Relaxed structures: I41/amd Sn(101) on Fd-3m LuRh2(110)

4 cells of Sn(101) on 2 of LuRh2(110), with [13-1] along [1-1-2]; the film is strained by +3.0% and −3.4% in the plane and +0.8% along its normal. The learned potential PET-MAD placed the film on the substrate, for up to three pairs of terminations. DFT then relaxed up to 6 Å on each side of the interface, with the rest of the substrate held and the rest of the film rigid, and the same atoms of each slab alone.

The interface (Lu20Rh40Sn40), relaxed in r2SCAN+rVV10:
100
Lattice="5.2251 7.3894 0 -5.2251 7.3894 0 0 0 38.4" pbc="T T F"
Lu 0.002 1.974 6.77
Rh -1.3 4.613 6.802
Rh 1.31 4.62 6.803
Lu -2.614 7.254 6.768
Lu 2.611 7.254 6.768
Lu 0.001 9.363 6.77
Rh -1.3 12.003 6.802
Rh 1.31 12.01 6.803
Rh -0.002 6.549 7.8
Rh -2.611 10.075 7.801
Rh 2.614 10.075 7.801
Rh -0.002 13.938 7.8
Rh -3.913 8.307 9.233
Rh -1.3 8.317 9.235
Rh 1.312 8.307 9.233
Rh 3.925 8.317 9.235
Lu 0 3.728 9.279
Lu -2.611 5.504 9.281
Lu 2.614 5.504 9.281
Lu 0 11.118 9.279
Rh 0.001 6.437 10.451
Rh -2.613 10.188 10.45
Rh 2.612 10.187 10.45
Rh 0.001 13.827 10.451
Lu 0 1.847 11.812
Rh -1.306 4.618 11.812
Rh 1.306 4.618 11.812
Lu -2.613 7.389 11.812
Lu 2.613 7.389 11.812
Lu 0 9.237 11.812
Rh -1.306 12.008 11.812
Rh 1.306 12.008 11.812
Rh 0 6.473 13.061
Rh 2.605 10.147 13.07
Rh -2.613 10.167 13.075
Rh 0.003 13.844 13.083
Lu -0.006 3.696 14.386
Lu -2.625 5.549 14.397
Lu 2.612 5.531 14.423
Rh -3.92 8.315 14.406
Rh -1.325 8.303 14.388
Rh 1.299 8.301 14.414
Rh 3.931 8.311 14.38
Lu 0.009 11.084 14.429
Rh -0.062 6.442 15.645
Rh -2.617 10.143 15.657
Rh 2.641 10.158 15.665
Rh 0.016 13.883 15.685
Rh 1.333 4.679 16.881
Lu 2.696 7.478 16.922
Rh -1.283 11.988 16.919
Rh 1.311 11.954 16.916
Rh -1.303 4.587 16.971
Lu -0.089 9.17 16.965
Lu 0.135 2.063 17.084
Lu -2.719 7.153 17.146
Rh 0.042 6.58 18.317
Rh -2.47 10.041 18.363
Rh 2.543 9.999 18.41
Rh -0.134 13.952 18.406
Sn 2.552 5.437 19.172
Sn 0.157 11.25 19.263
Sn -1.085 4.496 19.592
Sn -1.63 8.068 19.922
Sn 4.292 8.581 19.894
Sn 1.291 8.229 19.958
Sn 1.518 3.203 20.638
Sn -3.982 6.304 20.64
Sn -0.722 10.589 22.234
Sn -2.031 4.919 22.472
Sn 2.019 7.089 22.539
Sn 0.448 1.223 22.602
Sn -1.874 7.94 23.124
Sn 0.758 4.518 23.319
Sn -0.656 13.312 23.349
Sn 1.882 9.898 23.449
Sn -0.903 1.855 25.209
Sn -3.515 5.55 25.209
Sn 0.403 7.398 25.209
Sn -2.209 11.092 25.209
Sn -0.733 4.746 26.106
Sn 3.186 6.593 26.106
Sn -3.346 8.441 26.106
Sn 0.573 10.288 26.106
Sn 1.538 4.187 28.007
Sn -1.075 7.882 28.007
Sn 2.844 9.729 28.007
Sn 0.231 13.424 28.007
Sn 0.405 1.541 28.958
Sn -2.207 5.236 28.958
Sn 1.711 7.083 28.958
Sn -0.901 10.778 28.958
Sn 0.201 4.591 30.779
Sn 4.12 6.439 30.779
Sn -2.411 8.286 30.779
Sn 1.508 10.133 30.779
Sn -0.99 1.95 31.655
Sn -3.603 5.645 31.655
Sn 0.316 7.492 31.655
Sn -2.296 11.187 31.655

The strained slab of I41/amd Sn(101) alone (Sn40), relaxed in r2SCAN+rVV10:
40
Lattice="5.2251 7.3894 0 -5.2251 7.3894 0 0 0 25.6" pbc="T T F"
Sn -0.641 4.62 6.883
Sn 3.296 6.47 6.932
Sn 0.674 10.162 6.898
Sn -3.225 8.314 6.954
Sn 2.056 3.849 7.704
Sn -0.518 7.522 7.697
Sn 3.37 9.386 7.706
Sn 0.773 13.069 7.697
Sn 0.491 1.364 9.584
Sn -2.094 5.052 9.566
Sn 1.815 6.905 9.587
Sn -0.801 10.595 9.563
Sn 0.718 4.252 10.479
Sn -1.901 7.947 10.46
Sn 2.018 9.8 10.474
Sn -0.588 13.482 10.467
Sn -0.917 1.808 12.36
Sn -3.53 5.502 12.36
Sn 0.389 7.35 12.36
Sn -2.224 11.045 12.36
Sn -0.747 4.698 13.257
Sn 3.171 6.546 13.257
Sn -3.36 8.393 13.257
Sn 0.559 10.24 13.257
Sn 1.523 4.139 15.158
Sn -1.089 7.834 15.158
Sn 2.83 9.681 15.158
Sn 0.217 13.376 15.158
Sn 0.391 1.493 16.108
Sn -2.222 5.188 16.108
Sn 1.697 7.035 16.108
Sn -0.915 10.73 16.108
Sn 0.187 4.544 17.929
Sn 4.106 6.391 17.929
Sn -2.425 8.238 17.929
Sn 1.493 10.086 17.929
Sn -1.004 1.902 18.806
Sn -3.617 5.597 18.806
Sn 0.302 7.444 18.806
Sn -2.311 11.139 18.806

The interface (Lu20Rh40Sn40), relaxed in r2SCAN+rVV10:
100
Lattice="5.2251 7.3894 0 -5.2251 7.3894 0 0 0 40.32" pbc="T T F"
Rh -2.608 10.484 7.283
Rh 2.617 10.484 7.283
Lu 0.004 3.509 8.319
Lu 0.004 10.898 8.319
Lu -2.611 5.57 8.435
Lu 2.615 5.571 8.435
Rh -3.912 8.315 8.521
Rh -1.304 8.319 8.518
Rh 1.313 8.315 8.521
Rh 3.921 8.319 8.518
Rh 0.001 6.382 9.554
Rh 0.001 13.772 9.554
Rh -2.607 10.119 9.782
Rh 2.618 10.119 9.782
Lu 0.002 1.824 11.002
Rh -1.298 4.606 10.991
Rh 1.3 4.605 10.992
Lu -2.611 7.381 11.003
Lu 2.614 7.381 11.003
Lu 0.002 9.214 11.002
Rh -1.298 11.996 10.991
Rh 1.3 11.995 10.992
Rh 0 6.486 12.231
Rh 0.001 13.875 12.231
Rh -2.612 10.174 12.332
Rh 2.613 10.174 12.332
Lu 0 3.695 13.6
Lu -2.613 5.542 13.6
Lu 2.613 5.542 13.6
Rh -3.919 8.313 13.6
Rh -1.306 8.313 13.6
Rh 1.306 8.313 13.6
Rh 3.919 8.313 13.6
Lu 0 11.084 13.6
Rh -0.005 6.466 14.866
Rh -2.592 10.115 14.918
Rh 2.602 10.119 14.922
Rh -0.01 13.848 14.879
Rh 1.29 4.604 16.105
Lu -0.023 9.168 16.126
Lu -0.02 1.793 16.206
Rh -1.319 4.626 16.169
Lu -2.642 7.396 16.237
Lu 2.598 7.418 16.217
Rh -1.324 12.011 16.209
Rh 1.299 11.999 16.189
Rh 0.03 6.391 17.493
Rh -2.727 10.171 17.466
Rh 2.658 10.162 17.47
Rh 0.004 13.868 17.545
Lu -0.026 11.014 18.582
Lu -0.019 3.635 18.69
Lu -2.663 5.585 18.747
Lu 2.615 5.606 18.682
Rh -1.375 8.313 18.663
Rh 1.208 8.443 18.75
Rh 3.833 8.322 18.903
Rh -3.984 8.442 19.001
Rh -2.312 10.44 20.118
Sn -0.047 6.477 20.221
Rh 2.523 10.457 20.174
Sn -0.016 13.753 20.394
Sn -2.539 7.944 21.178
Sn 2.377 7.911 21.209
Sn -0.173 2.088 21.3
Sn 0.052 10.17 21.441
Sn 2.185 4.808 21.826
Sn -2.077 4.826 21.976
Sn -0.842 13.471 23.481
Sn 0.167 4.429 23.915
Sn 1.571 9.774 23.921
Sn -2.282 8.143 24.068
Sn -0.82 1.532 24.439
Sn -3.487 5.407 24.691
Sn 0.377 7.234 24.824
Sn -2.217 11.025 24.831
Sn -1.204 4.741 26.625
Sn 2.715 6.588 26.625
Sn -3.817 8.435 26.625
Sn 0.102 10.283 26.625
Sn 1.578 3.937 27.522
Sn -1.034 7.631 27.522
Sn 2.885 9.479 27.522
Sn 0.272 13.173 27.522
Sn -0.07 1.53 29.423
Sn -2.682 5.225 29.423
Sn 1.236 7.072 29.423
Sn -1.376 10.767 29.423
Sn 0.104 4.426 30.373
Sn 4.023 6.274 30.373
Sn -2.509 8.121 30.373
Sn 1.41 9.968 30.373
Sn 2.513 3.782 32.195
Sn -0.1 7.476 32.195
Sn 3.819 9.324 32.195
Sn 1.206 13.019 32.195
Sn -1.291 4.835 33.071
Sn 2.628 6.682 33.071
Sn -3.904 8.53 33.071
Sn 0.015 10.377 33.071

The interface (Lu20Rh40Sn40), relaxed in r2SCAN+rVV10:
100
Lattice="5.2251 7.3894 0 -5.2251 7.3894 0 0 0 40.32" pbc="T T F"
Rh 0.002 6.204 7.422
Rh -2.611 10.425 7.423
Rh 2.614 10.425 7.423
Rh 0.002 13.594 7.422
Lu 0.002 3.604 8.432
Lu -2.61 5.625 8.435
Lu 2.615 5.625 8.435
Lu 0.002 10.993 8.432
Rh -3.918 8.313 8.626
Rh -1.308 8.311 8.627
Rh 1.307 8.313 8.626
Rh 3.917 8.311 8.627
Rh 0.004 6.462 9.923
Rh -2.61 10.159 9.925
Rh 2.615 10.159 9.925
Rh 0.004 13.852 9.923
Lu 0.001 1.848 11.149
Lu -2.612 7.383 11.148
Lu 2.613 7.383 11.148
Lu 0.001 9.237 11.149
Rh -1.306 4.619 11.204
Rh 1.307 4.618 11.207
Rh -1.306 12.008 11.204
Rh 1.307 12.007 11.207
Rh 0 6.466 12.512
Rh -2.613 10.16 12.512
Rh 2.613 10.161 12.512
Rh 0 13.855 12.512
Lu 0 3.695 13.818
Lu -2.613 5.542 13.818
Lu 2.613 5.542 13.818
Rh -3.919 8.313 13.818
Rh -1.306 8.313 13.818
Rh 1.306 8.313 13.818
Rh 3.919 8.313 13.818
Lu 0 11.084 13.818
Rh 0.034 6.478 15.145
Rh 2.619 10.131 15.129
Rh 0.003 13.89 15.118
Rh -2.651 10.136 15.15
Rh -1.305 12.009 16.332
Lu 0.005 1.773 16.384
Rh -1.304 4.619 16.378
Lu -2.611 7.44 16.365
Lu 2.604 7.423 16.386
Lu 0.007 9.189 16.396
Rh 1.298 12.01 16.359
Rh 1.313 4.612 16.496
Rh 2.587 10.212 17.715
Rh -0.039 13.769 17.708
Rh -0.07 6.501 17.778
Rh -2.45 10.198 17.808
Lu -0.013 3.578 18.806
Lu -2.583 5.687 18.827
Lu 2.625 5.68 18.902
Rh -3.857 8.278 18.855
Lu -0.013 10.934 18.929
Rh 1.31 8.318 19.03
Rh 3.933 8.346 19.015
Rh -1.271 8.226 19.736
Sn 0.06 13.737 20.413
Sn -2.764 10.218 20.523
Sn 2.601 10.498 20.461
Sn 0.114 6.068 20.619
Sn -0.337 1.758 21.523
Sn 0.505 8.899 21.712
Sn -2.737 7.25 21.787
Sn 3.187 5.193 22.097
Sn -0.896 5.778 23.545
Sn 2.86 7.973 23.63
Sn -3.589 9.555 23.782
Sn 0.211 11.46 23.761
Sn -0.876 8.682 24.612
Sn -2.246 3.389 24.669
Sn 1.7 5.123 24.728
Sn -4.879 6.95 24.709
Sn 0.146 2.614 26.492
Sn -2.467 6.309 26.492
Sn 1.452 8.156 26.492
Sn -1.161 11.851 26.492
Sn 0.316 5.505 27.389
Sn 4.234 7.352 27.389
Sn -2.297 9.2 27.389
Sn 1.622 11.047 27.389
Sn -1.332 3.098 29.29
Sn 2.586 4.946 29.29
Sn -3.945 6.793 29.29
Sn -0.026 8.64 29.29
Sn 1.454 2.3 30.241
Sn -1.159 5.994 30.241
Sn 2.76 7.842 30.241
Sn 0.147 11.536 30.241
Sn 1.25 5.35 32.062
Sn -1.362 9.045 32.062
Sn 2.556 10.892 32.062
Sn -0.056 14.587 32.062
Sn 0.059 2.709 32.938
Sn -2.554 6.403 32.938
Sn 1.365 8.251 32.938
Sn -1.248 11.945 32.938
